Relaxed structures from a DFT study of Zr on N's site in free-standing monolayer ZrNCl (β)

They can include metastable forms and reference structures, such as a clean host or a free molecule. Learned potentials proposed many of the starting structures, and made any amorphous part.

A slab (Cl54N53Zr55, charge +1), relaxed in HSE06:
162
Lattice="16.2183 9.3637 0 -16.2183 9.3637 0 0 0 22" pbc="T T F"
Cl -0.331 1.943 7.512
Cl -12.287 11.306 7.513
Cl 1.802 5.506 7.728
Cl 1.801 17.415 7.695
Cl -1.82 5.193 7.894
Cl 5.422 5.193 7.894
Cl -0.023 8.361 7.944
Cl 3.626 8.361 7.945
Cl -9.047 5.231 7.986
Cl -5.42 5.199 7.956
Cl -10.903 8.339 8.028
Cl -7.238 8.323 7.969
Cl -3.604 8.328 7.952
Cl 7.206 8.328 7.952
Cl 10.841 8.323 7.969
Cl -8.985 11.421 7.961
Cl 12.588 11.421 7.961
Cl -5.398 11.452 7.969
Cl -1.792 11.469 7.977
Cl 1.802 11.478 7.973
Cl 5.395 11.469 7.977
Cl 9.001 11.452 7.969
Cl -7.195 14.562 7.956
Cl -3.568 14.595 7.986
Cl 0.009 14.605 8.015
Cl 3.594 14.606 8.015
Cl -1.713 17.703 8.027
Zr 1.799 1.056 8.623
N 1.8 3.131 9.259
Zr 0.031 4.145 9.56
Zr 3.57 4.145 9.559
Zr -3.595 4.145 9.725
Zr -5.405 7.281 9.744
Zr -1.79 7.271 9.722
Zr 1.802 7.284 9.669
Zr 5.393 7.271 9.722
Zr 9.008 7.28 9.744
Zr 0.002 10.417 9.749
Zr 3.601 10.417 9.749
Zr -9.021 13.508 9.725
Zr -1.733 1.05 9.759
Zr -7.212 4.162 9.761
Zr -9.025 7.292 9.78
Zr 12.628 7.292 9.779
Zr -12.656 7.396 9.836
Zr -10.883 10.413 9.76
Zr -7.222 10.4 9.751
Zr -3.598 10.408 9.754
Zr 7.201 10.408 9.754
Zr 10.824 10.4 9.751
Zr -5.404 13.525 9.76
Zr -1.786 13.558 9.776
Zr 1.802 13.564 9.775
Zr 5.389 13.558 9.776
Zr 0.041 16.759 9.835
N -1.762 3.098 10.135
N 5.364 3.098 10.136
N 0.028 6.172 10.138
N 3.575 6.171 10.138
N 0.304 0.295 10.244
N -5.395 3.121 10.199
N -7.213 6.246 10.208
N -3.589 6.234 10.169
N 7.192 6.234 10.169
N 10.816 6.246 10.207
N -10.863 6.295 10.239
N -1.796 9.348 10.195
N 5.399 9.348 10.195
N -9.051 9.374 10.213
N -5.406 9.362 10.195
N 1.801 9.356 10.182
N 9.009 9.362 10.195
N 12.654 9.374 10.212
N -12.919 9.658 10.246
N -7.221 12.485 10.199
N -3.593 12.497 10.213
N 0.011 12.505 10.219
N 3.592 12.505 10.219
N 7.196 12.497 10.213
N -1.752 15.659 10.238
N 1.801 15.684 10.241
Zr 1.803 1.94 11.046
N 0.288 3.881 11.814
N 3.313 3.88 11.815
N 1.802 7.236 11.843
N -3.537 4.137 11.863
N 7.14 4.137 11.863
N -7.192 4.154 11.906
N -1.737 7.228 11.859
N 5.339 7.228 11.859
N -9.001 7.282 11.921
N -5.378 7.268 11.888
N 8.981 7.267 11.887
N 12.604 7.282 11.92
N -12.612 7.369 11.938
N -10.832 10.389 11.914
N -7.208 10.395 11.896
N -3.589 10.395 11.899
N 0.008 10.408 11.892
N 3.595 10.408 11.892
N 7.192 10.395 11.899
N 10.811 10.395 11.896
N 14.435 10.388 11.914
N -5.423 13.517 11.906
N -1.799 13.548 11.919
N 5.402 13.548 11.919
N 1.801 13.581 11.917
N -0.003 16.733 11.937
Zr 0.056 6.136 12.243
Zr 3.547 6.136 12.242
Zr -5.377 3.115 12.338
Zr -1.704 3.095 12.276
Zr 5.307 3.094 12.277
Zr -3.566 6.219 12.307
Zr 7.169 6.219 12.307
Zr -1.778 9.338 12.332
Zr 1.801 9.343 12.326
Zr 5.381 9.338 12.332
Zr -5.391 9.354 12.34
Zr 8.994 9.354 12.34
Zr -7.239 12.479 12.338
Zr -7.187 6.234 12.351
Zr 10.79 6.234 12.351
Zr -10.807 6.262 12.375
Zr -8.995 9.363 12.359
Zr 12.599 9.363 12.358
Zr -3.606 12.482 12.354
Zr 0.004 12.497 12.359
Zr 3.599 12.497 12.359
Zr 7.209 12.482 12.354
Zr -1.808 15.625 12.374
Zr 1.801 15.656 12.384
Zr -12.553 9.395 12.511
Zr 16.157 9.396 12.51
Zr 1.803 3.106 13.35
Cl -3.586 2.087 14.115
Cl -1.667 5.12 14.053
Cl 5.27 5.12 14.053
Cl -8.993 5.197 14.148
Cl -5.345 5.185 14.12
Cl 8.948 5.185 14.12
Cl -7.175 8.316 14.139
Cl -3.552 8.28 14.113
Cl 0.015 8.294 14.087
Cl 3.589 8.294 14.088
Cl 7.155 8.28 14.113
Cl 10.778 8.316 14.138
Cl -5.41 11.432 14.132
Cl -1.791 11.438 14.133
Cl 5.394 11.437 14.133
Cl 9.013 11.431 14.132
Cl -9.029 11.451 14.116
Cl 1.801 11.451 14.131
Cl -3.622 14.561 14.148
Cl -10.754 8.314 14.218
Cl 14.358 8.315 14.217
Cl -14.417 8.389 14.203
Cl 0.004 14.611 14.156
Cl 3.599 14.61 14.156
Cl 1.801 5.459 14.344
Cl -0.175 1.974 14.487
Cl -12.44 11.337 14.488

A slab (Cl54N53Zr55, net moment 1 μB), relaxed in HSE06:
162
Lattice="16.2183 9.3637 0 -16.2183 9.3637 0 0 0 22" pbc="T T F"
Cl -0.324 1.943 7.51
Cl -12.289 11.295 7.496
Cl 1.805 5.507 7.723
Cl 1.799 17.414 7.692
Cl -1.817 5.19 7.893
Cl 5.423 5.194 7.892
Cl -0.022 8.359 7.944
Cl 3.627 8.363 7.941
Cl -9.048 5.233 7.985
Cl -5.42 5.2 7.954
Cl -10.901 8.338 8.027
Cl -7.238 8.324 7.965
Cl -3.602 8.327 7.951
Cl 7.207 8.329 7.951
Cl 10.842 8.324 7.969
Cl -8.983 11.422 7.958
Cl 12.587 11.421 7.962
Cl -5.396 11.453 7.966
Cl -1.792 11.469 7.973
Cl 1.802 11.478 7.973
Cl 5.395 11.47 7.975
Cl 8.999 11.453 7.965
Cl -7.194 14.563 7.952
Cl -3.566 14.597 7.987
Cl 0.008 14.603 8.015
Cl 3.594 14.606 8.013
Cl -1.712 17.705 8.026
Zr 1.806 1.051 8.632
N 1.811 3.13 9.263
Zr 0.035 4.14 9.567
Zr 3.574 4.15 9.568
Zr -3.592 4.145 9.734
Zr -1.788 7.266 9.732
Zr 1.804 7.285 9.679
Zr 5.393 7.274 9.732
Zr -9.019 13.509 9.732
Zr -1.732 1.041 9.777
Zr -9.025 7.294 9.789
Zr -5.406 7.281 9.753
Zr 9.01 7.279 9.753
Zr 12.633 7.295 9.793
Zr -12.657 7.399 9.845
Zr -10.881 10.412 9.767
Zr -7.22 10.398 9.759
Zr -3.594 10.409 9.764
Zr 0 10.418 9.759
Zr 3.601 10.416 9.758
Zr 7.202 10.412 9.764
Zr 10.821 10.401 9.761
Zr -5.404 13.527 9.77
Zr 9.007 13.524 9.77
Zr -1.784 13.556 9.787
Zr 1.802 13.568 9.785
Zr 5.385 13.559 9.786
Zr 0.036 16.769 9.852
N -1.762 3.093 10.135
N 5.366 3.098 10.134
N 0.037 6.166 10.137
N 3.576 6.171 10.139
N -5.392 3.122 10.2
N -7.216 6.242 10.209
N -3.593 6.237 10.171
N 7.19 6.236 10.17
N 10.822 6.247 10.211
N -10.859 6.297 10.24
N -1.795 9.341 10.196
N -9.052 9.38 10.214
N -5.4 9.365 10.196
N 1.798 9.358 10.184
N 5.405 9.35 10.197
N 9.005 9.358 10.198
N 12.647 9.382 10.217
N -12.92 9.661 10.243
N -7.221 12.481 10.199
N -3.597 12.5 10.215
N 0.017 12.506 10.222
N 3.589 12.5 10.222
N 7.192 12.503 10.215
N -1.752 15.652 10.243
N 1.799 15.69 10.243
N 0.312 0.3 10.256
Zr 1.801 1.937 11.049
N 0.308 3.867 11.819
N 3.318 3.896 11.821
N -1.787 1.037 11.931
N -3.546 4.13 11.872
N 7.136 4.131 11.869
N -7.197 4.161 11.914
N -1.736 7.234 11.866
N 1.797 7.228 11.853
N 5.348 7.229 11.867
N -9.005 7.281 11.928
N -5.372 7.266 11.894
N 8.979 7.273 11.896
N 12.599 7.278 11.931
N -12.615 7.381 11.947
N -10.826 10.39 11.921
N -7.208 10.4 11.903
N -3.592 10.391 11.907
N 0.015 10.405 11.901
N 3.592 10.413 11.901
N 7.189 10.392 11.908
N 10.814 10.395 11.906
N -5.418 13.515 11.914
N 5.406 13.55 11.927
N -1.8 13.553 11.929
N 1.797 13.575 11.927
N 0.007 16.732 11.955
Zr 0.052 6.129 12.239
Zr 3.549 6.136 12.244
Zr -5.381 3.116 12.339
Zr -1.707 3.102 12.274
Zr 5.306 3.097 12.277
Zr -3.563 6.217 12.306
Zr 7.172 6.217 12.307
Zr -1.776 9.339 12.333
Zr 1.803 9.339 12.327
Zr 5.378 9.338 12.333
Zr -5.391 9.354 12.339
Zr 8.994 9.357 12.341
Zr -7.238 12.482 12.337
Zr -7.187 6.238 12.351
Zr 10.789 6.234 12.351
Zr -10.81 6.263 12.374
Zr -8.993 9.364 12.359
Zr 12.6 9.363 12.361
Zr -3.603 12.481 12.355
Zr 0.002 12.495 12.36
Zr 3.599 12.499 12.36
Zr 7.209 12.482 12.356
Zr -1.807 15.628 12.377
Zr 1.805 15.654 12.385
Zr -12.553 9.402 12.514
Zr 16.151 9.393 12.518
Zr 1.794 3.115 13.343
Cl -3.589 2.09 14.129
Cl -1.663 5.117 14.066
Cl 5.272 5.121 14.064
Cl -5.345 5.187 14.132
Cl 8.946 5.184 14.133
Cl -3.55 8.278 14.123
Cl 0.014 8.294 14.1
Cl 3.59 8.294 14.101
Cl 7.156 8.28 14.124
Cl -5.409 11.431 14.143
Cl -1.791 11.437 14.148
Cl 5.393 11.439 14.146
Cl 9.01 11.433 14.147
Cl -9.027 11.451 14.127
Cl 1.802 11.45 14.143
Cl -8.994 5.2 14.159
Cl -10.755 8.319 14.229
Cl -7.175 8.317 14.151
Cl 10.777 8.316 14.151
Cl 14.357 8.316 14.233
Cl -14.415 8.397 14.215
Cl -3.623 14.561 14.16
Cl 0.005 14.61 14.17
Cl 3.6 14.614 14.17
Cl 1.803 5.456 14.362
Cl -0.165 1.973 14.504
Cl -12.445 11.344 14.499

A slab (Cl54N53Zr55, charge -1), relaxed in r2SCAN+rVV10:
162
Lattice="16.2167 9.3627 0 -16.2167 9.3627 0 0 0 22" pbc="T T F"
Cl -0.325 1.966 7.491
Cl -12.291 11.321 7.483
Cl 1.808 5.495 7.688
Cl 1.8 17.41 7.671
Cl -5.423 5.2 7.93
Cl -1.825 5.195 7.864
Cl 5.429 5.197 7.864
Cl -7.239 8.325 7.939
Cl -3.605 8.327 7.926
Cl 7.206 8.329 7.928
Cl 10.84 8.324 7.947
Cl -0.022 8.36 7.916
Cl 3.626 8.364 7.912
Cl -8.982 11.422 7.936
Cl 12.581 11.419 7.939
Cl -5.396 11.453 7.943
Cl -1.794 11.47 7.945
Cl 1.8 11.478 7.947
Cl 5.393 11.471 7.949
Cl 8.994 11.452 7.938
Cl -7.193 14.563 7.927
Cl -9.049 5.234 7.962
Cl -10.9 8.343 8.002
Cl -3.567 14.598 7.965
Cl 0.004 14.603 7.991
Cl 3.595 14.605 7.986
Cl -1.715 17.706 7.998
Zr 1.797 1.045 8.629
N 1.807 3.129 9.264
Zr 0.024 4.14 9.547
Zr 3.578 4.149 9.544
Zr -3.595 4.148 9.723
Zr -5.41 7.282 9.743
Zr -1.789 7.262 9.719
Zr 1.806 7.286 9.665
Zr 5.388 7.275 9.721
Zr 9.009 7.276 9.745
Zr -0.004 10.419 9.746
Zr 3.6 10.413 9.746
Zr -9.016 13.51 9.722
Zr -1.736 1.034 9.772
Zr -9.024 7.297 9.78
Zr 12.635 7.299 9.785
Zr -12.656 7.404 9.836
Zr -10.879 10.41 9.762
Zr -7.217 10.395 9.75
Zr -3.591 10.411 9.753
Zr 7.201 10.414 9.753
Zr 10.813 10.402 9.752
Zr -5.406 13.528 9.761
Zr 9.003 13.521 9.759
Zr -1.783 13.553 9.777
Zr 1.802 13.572 9.774
Zr 5.378 13.56 9.775
Zr 0.029 16.775 9.845
N -1.767 3.091 10.121
N 5.369 3.101 10.125
N 0.042 6.166 10.117
N 3.574 6.164 10.123
N 0.319 0.311 10.245
N -5.392 3.123 10.19
N -7.219 6.239 10.199
N -3.599 6.241 10.159
N 7.186 6.239 10.16
N -10.855 6.3 10.229
N 10.826 6.25 10.203
N -1.796 9.335 10.183
N -9.054 9.385 10.207
N -5.395 9.367 10.186
N 1.792 9.36 10.17
N 5.407 9.35 10.185
N 8.999 9.353 10.188
N 12.638 9.388 10.209
N -12.922 9.659 10.236
N -7.22 12.476 10.19
N -3.601 12.503 10.205
N 0.02 12.506 10.21
N 3.585 12.495 10.21
N 7.185 12.507 10.204
N -1.75 15.647 10.234
N 1.794 15.692 10.23
Zr 1.812 1.934 11.048
N 0.311 3.864 11.818
N 3.309 3.897 11.826
N -1.787 1.046 11.939
N -3.556 4.126 11.877
N 7.133 4.127 11.875
N -7.203 4.166 11.92
N -1.735 7.238 11.868
N 1.792 7.222 11.854
N 5.35 7.229 11.871
N -9.009 7.278 11.935
N -5.368 7.265 11.899
N 8.975 7.277 11.903
N 12.594 7.276 11.939
N -10.819 10.39 11.929
N -7.207 10.405 11.91
N -3.595 10.388 11.912
N 0.019 10.402 11.904
N 3.586 10.416 11.904
N 7.182 10.388 11.913
N 10.815 10.394 11.913
N -5.412 13.513 11.921
N 5.408 13.55 11.932
N -1.8 13.559 11.935
N 1.791 13.567 11.932
N -12.619 7.388 11.956
N 0.016 16.732 11.965
Zr 0.046 6.118 12.237
Zr 3.548 6.132 12.245
Zr -5.388 3.116 12.345
Zr -1.711 3.114 12.277
Zr 5.305 3.099 12.284
Zr -3.561 6.215 12.31
Zr 7.171 6.215 12.313
Zr -1.774 9.34 12.336
Zr 1.803 9.332 12.329
Zr 5.372 9.337 12.337
Zr -5.393 9.353 12.345
Zr 8.991 9.36 12.348
Zr -7.236 12.485 12.344
Zr -7.187 6.241 12.357
Zr 10.784 6.234 12.358
Zr -10.816 6.264 12.379
Zr -8.99 9.362 12.367
Zr 12.601 9.363 12.368
Zr -3.599 12.479 12.361
Zr -0.002 12.491 12.365
Zr 3.597 12.5 12.363
Zr 7.206 12.48 12.361
Zr -1.805 15.632 12.383
Zr 1.808 15.648 12.388
Zr -12.554 9.402 12.525
Zr 16.15 9.392 12.525
Zr 1.801 3.127 13.338
Cl -3.592 2.092 14.149
Cl -1.67 5.123 14.088
Cl 5.274 5.125 14.083
Cl -3.55 8.277 14.141
Cl 0.013 8.292 14.115
Cl 3.589 8.292 14.119
Cl 7.152 8.28 14.143
Cl -9.024 11.452 14.148
Cl -8.997 5.2 14.179
Cl -5.348 5.188 14.151
Cl 8.945 5.185 14.156
Cl -7.175 8.317 14.174
Cl 10.775 8.316 14.172
Cl -14.415 8.398 14.238
Cl -5.407 11.431 14.164
Cl -1.791 11.434 14.169
Cl 1.801 11.446 14.161
Cl 5.389 11.438 14.165
Cl 9.005 11.433 14.169
Cl -3.622 14.561 14.18
Cl 0.004 14.607 14.189
Cl 3.598 14.61 14.191
Cl -10.755 8.317 14.25
Cl 14.356 8.316 14.254
Cl 1.802 5.463 14.376
Cl -0.166 1.982 14.513
Cl -12.439 11.35 14.517

A slab (Cl54N53Zr55, charge -1), relaxed in r2SCAN+rVV10:
162
Lattice="16.2167 9.3627 0 -16.2167 9.3627 0 0 0 22" pbc="T T F"
Cl -0.083 2.137 7.713
Cl 3.678 2.137 7.713
Cl -3.601 8.313 7.748
Cl 7.196 8.313 7.748
Cl -1.805 11.473 7.749
Cl 5.4 11.473 7.749
Cl 1.797 17.574 7.717
Cl -3.549 2.05 7.816
Cl -9.008 5.224 7.762
Cl -5.371 5.177 7.761
Cl -1.752 5.164 7.827
Cl 5.346 5.163 7.827
Cl 8.967 5.177 7.761
Cl -7.226 8.308 7.763
Cl 0.015 8.317 7.77
Cl 3.58 8.317 7.77
Cl 10.822 8.309 7.763
Cl -9.072 11.413 7.816
Cl -5.433 11.436 7.752
Cl 9.029 11.436 7.752
Cl 1.798 11.498 7.753
Cl -3.613 14.586 7.762
Cl -0.002 14.628 7.81
Cl 3.598 14.628 7.81
Cl 1.797 5.042 7.903
Cl -10.941 8.398 7.885
Cl 14.535 8.397 7.884
Zr 1.798 1.062 9.091
Zr -3.576 4.147 9.601
Zr 7.171 4.147 9.602
Zr -8.981 7.265 9.61
Zr -5.38 7.266 9.572
Zr -1.803 7.298 9.584
Zr 1.798 7.284 9.639
Zr 5.399 7.298 9.584
Zr 8.976 7.266 9.572
Zr 12.577 7.265 9.609
Zr -7.217 10.382 9.582
Zr -3.607 10.404 9.558
Zr -0.001 10.43 9.568
Zr 3.596 10.43 9.568
Zr 7.203 10.404 9.558
Zr 10.813 10.382 9.582
Zr -5.44 13.507 9.569
Zr -1.821 13.538 9.578
Zr 1.798 13.54 9.592
Zr 5.417 13.538 9.578
Zr 9.036 13.507 9.569
Zr -1.788 1.047 9.705
Zr 0.067 4.179 9.748
Zr 3.528 4.179 9.748
Zr -12.623 7.3 9.696
Zr -10.834 10.41 9.705
Zr 0.001 16.663 9.696
N -7.166 6.216 10.022
N -3.587 6.221 10.033
N 7.183 6.221 10.033
N 10.761 6.216 10.021
N -10.784 6.253 10.048
N -0.031 6.292 10.045
N 3.626 6.292 10.045
N 12.6 9.33 10.05
N -5.401 9.35 10.012
N -1.798 9.395 10.01
N 1.798 9.417 10.016
N 5.394 9.395 10.01
N 8.996 9.35 10.012
N -7.237 12.461 10.03
N -3.625 12.487 10.01
N -0.009 12.522 10.026
N 3.604 12.522 10.026
N 7.221 12.487 10.01
N 10.833 12.461 10.029
N -1.837 15.616 10.047
N -1.774 3.107 10.096
N 5.369 3.107 10.096
N -9.005 9.329 10.05
N 1.798 15.63 10.085
N -16.019 9.467 10.293
N -12.82 9.467 10.293
N 1.795 2.749 10.364
N -5.376 7.276 11.741
N 8.972 7.276 11.741
N -7.176 10.386 11.749
N -3.612 10.409 11.728
N -0.025 10.448 11.736
N 3.621 10.447 11.736
N 7.208 10.408 11.728
N 10.771 10.386 11.749
N -5.435 13.497 11.737
N -1.838 13.504 11.745
N 5.434 13.503 11.745
N 9.03 13.497 11.737
N -3.621 4.169 11.769
N 7.217 4.169 11.769
N -8.924 7.22 11.779
N -1.817 7.327 11.755
N 5.413 7.327 11.755
N 1.798 7.433 11.781
N -10.638 10.413 11.819
N 14.232 10.413 11.82
N 1.798 13.516 11.761
N -0.063 16.484 11.816
N 3.659 16.483 11.816
N -3.697 16.583 11.778
N -0.148 4.278 11.863
N 3.742 4.276 11.863
Zr -14.417 10.352 11.901
Zr -7.146 6.206 12.204
Zr 10.742 6.207 12.204
Zr -3.583 6.253 12.208
Zr 0.018 6.345 12.217
Zr 3.578 6.344 12.217
Zr 7.178 6.253 12.208
Zr -8.917 9.305 12.24
Zr 12.513 9.305 12.24
Zr -5.381 9.351 12.19
Zr -1.81 9.392 12.189
Zr 5.405 9.391 12.189
Zr 8.977 9.351 12.189
Zr 1.798 9.454 12.196
Zr -7.217 12.464 12.203
Zr -3.634 12.468 12.189
Zr -0.021 12.498 12.201
Zr 3.616 12.498 12.201
Zr 7.23 12.468 12.189
Zr 10.813 12.464 12.203
Zr 5.496 15.55 12.24
Zr -1.901 15.55 12.239
Zr 1.798 15.561 12.242
Zr -1.852 3.14 12.251
Zr -10.77 12.502 12.251
Zr 1.797 3.691 12.379
Zr -12.127 9.08 12.399
Zr 15.723 9.081 12.398
Cl 0.143 1.985 13.868
Cl -14.419 8.435 13.894
Cl -12.764 11.348 13.869
Cl -5.401 5.192 14.023
Cl -7.128 8.302 14.033
Cl -3.605 8.346 14.016
Cl 7.2 8.346 14.016
Cl 10.724 8.302 14.033
Cl -0.033 8.41 14.024
Cl 3.628 8.41 14.024
Cl -5.404 11.429 14.012
Cl 8.999 11.429 14.012
Cl -1.828 11.452 14.011
Cl 1.798 11.475 14.024
Cl 5.423 11.451 14.011
Cl -3.666 14.498 14.031
Cl 7.261 14.498 14.031
Cl -7.22 14.555 14.023
Cl -1.855 5.245 14.077
Cl 5.449 5.245 14.077
Cl -8.961 11.442 14.071
Cl 12.557 11.442 14.071
Cl -0.022 14.52 14.065
Cl 3.617 14.519 14.066
Cl 1.797 5.485 14.242
Cl -10.584 8.178 14.287
Cl -2.037 17.54 14.285

A slab (Cl54N53Zr55, charge -1, net moment 2 μB), relaxed in r2SCAN+rVV10:
162
Lattice="16.2167 9.3627 0 -16.2167 9.3627 0 0 0 22" pbc="T T F"
Cl -0.092 2.134 7.715
Cl 3.698 2.137 7.714
Cl 1.8 17.575 7.714
Cl -3.545 2.054 7.827
Cl -9.009 5.225 7.764
Cl -5.372 5.182 7.766
Cl -1.749 5.164 7.827
Cl 5.351 5.166 7.824
Cl 8.968 5.178 7.761
Cl -7.227 8.311 7.764
Cl -3.594 8.309 7.752
Cl 0.018 8.314 7.771
Cl 3.583 8.317 7.768
Cl 7.193 8.312 7.751
Cl 10.827 8.311 7.771
Cl -9.067 11.416 7.816
Cl -5.432 11.434 7.753
Cl 9.025 11.442 7.752
Cl -1.8 11.461 7.751
Cl 1.802 11.491 7.761
Cl 5.401 11.471 7.753
Cl -3.61 14.584 7.768
Cl 0.004 14.63 7.824
Cl 3.599 14.628 7.816
Cl 1.799 5.048 7.9
Cl -10.94 8.397 7.889
Cl 14.546 8.402 7.899
Zr 1.79 1.047 9.084
Zr -7.184 4.148 9.574
Zr -3.578 4.146 9.607
Zr 7.186 4.152 9.601
Zr -8.983 7.267 9.611
Zr -5.382 7.269 9.574
Zr -1.795 7.291 9.587
Zr 1.801 7.301 9.628
Zr 5.396 7.297 9.584
Zr 8.985 7.268 9.574
Zr 12.597 7.274 9.628
Zr -7.215 10.385 9.581
Zr -3.605 10.402 9.561
Zr 0 10.431 9.574
Zr 3.6 10.432 9.572
Zr 7.208 10.405 9.561
Zr 10.807 10.393 9.587
Zr -5.433 13.512 9.572
Zr -1.819 13.524 9.584
Zr 1.799 13.548 9.601
Zr 5.418 13.539 9.581
Zr 0.036 4.157 9.731
Zr 3.56 4.163 9.726
Zr -12.627 7.302 9.703
Zr -10.835 10.405 9.704
Zr 14.437 10.374 9.731
Zr -0.023 16.682 9.726
N -5.385 3.114 10.035
N -7.171 6.221 10.026
N -3.587 6.227 10.035
N 7.181 6.224 10.033
N 10.769 6.22 10.023
N 8.996 9.346 10.014
N -5.401 9.352 10.013
N -1.794 9.382 10.014
N 1.8 9.41 10.023
N 5.397 9.39 10.013
N -7.234 12.462 10.031
N -3.632 12.477 10.013
N 0.002 12.515 10.032
N 3.609 12.517 10.031
N 7.219 12.485 10.013
N -1.773 3.104 10.102
N 5.378 3.108 10.096
N -10.785 6.253 10.053
N -0.004 6.28 10.053
N 3.609 6.281 10.05
N -9.006 9.334 10.053
N 12.578 9.347 10.053
N -1.833 15.58 10.05
N 1.8 15.635 10.096
N 1.812 2.817 10.322
N -15.948 9.506 10.322
N -12.818 9.482 10.294
N -5.379 7.275 11.743
N 8.974 7.28 11.743
N -3.61 10.401 11.731
N -0.016 10.435 11.742
N 3.619 10.441 11.74
N 7.206 10.409 11.731
N -5.431 13.492 11.74
N 9.028 13.505 11.743
N -3.623 4.172 11.773
N 7.215 4.169 11.77
N -0.116 4.288 11.848
N 3.731 4.289 11.844
N -8.933 7.238 11.782
N 12.509 7.223 11.783
N -1.813 7.324 11.756
N 5.415 7.326 11.754
N 1.801 7.402 11.783
N -10.646 10.413 11.824
N -7.172 10.39 11.75
N 10.77 10.392 11.756
N 14.248 10.44 11.848
N -1.835 13.494 11.754
N 1.799 13.513 11.77
N 5.435 13.5 11.75
N -0.047 16.47 11.843
N 3.677 16.497 11.824
Zr -14.41 10.4 11.88
Zr -7.153 6.211 12.206
Zr 10.743 6.204 12.202
Zr -3.588 6.252 12.208
Zr 7.188 6.253 12.206
Zr 0.003 6.35 12.231
Zr 3.601 6.353 12.23
Zr -8.908 9.316 12.241
Zr -5.379 9.35 12.191
Zr 12.52 9.306 12.231
Zr -1.808 9.393 12.192
Zr 1.801 9.441 12.202
Zr 5.409 9.395 12.191
Zr 8.98 9.353 12.192
Zr -10.769 12.503 12.247
Zr -7.211 12.468 12.204
Zr -3.63 12.465 12.191
Zr -0.019 12.494 12.206
Zr 3.616 12.495 12.204
Zr 7.232 12.468 12.191
Zr 10.81 12.465 12.208
Zr 5.497 15.541 12.241
Zr -1.899 15.551 12.23
Zr 1.806 15.558 12.247
Zr -1.848 3.148 12.253
Zr 1.805 3.691 12.398
Zr -12.136 9.088 12.414
Zr -0.492 18.437 12.398
Cl 0.15 1.994 13.862
Cl -14.413 8.475 13.873
Cl -12.744 11.365 13.873
Cl -5.402 5.199 14.026
Cl 8.993 5.191 14.026
Cl -7.128 8.307 14.036
Cl -3.601 8.34 14.018
Cl 7.198 8.343 14.017
Cl 10.726 8.305 14.032
Cl -0.028 8.405 14.032
Cl 3.632 8.407 14.03
Cl -5.402 11.426 14.014
Cl -1.824 11.441 14.017
Cl 5.422 11.449 14.015
Cl 8.995 11.433 14.018
Cl 1.803 11.463 14.026
Cl -3.663 14.498 14.03
Cl 7.261 14.504 14.036
Cl -1.84 5.246 14.076
Cl 5.445 5.243 14.074
Cl -8.962 11.447 14.071
Cl 12.555 11.454 14.076
Cl -0.016 14.509 14.073
Cl 3.624 14.522 14.07
Cl 1.807 5.479 14.27
Cl -10.582 8.19 14.286
Cl -2.039 17.542 14.27
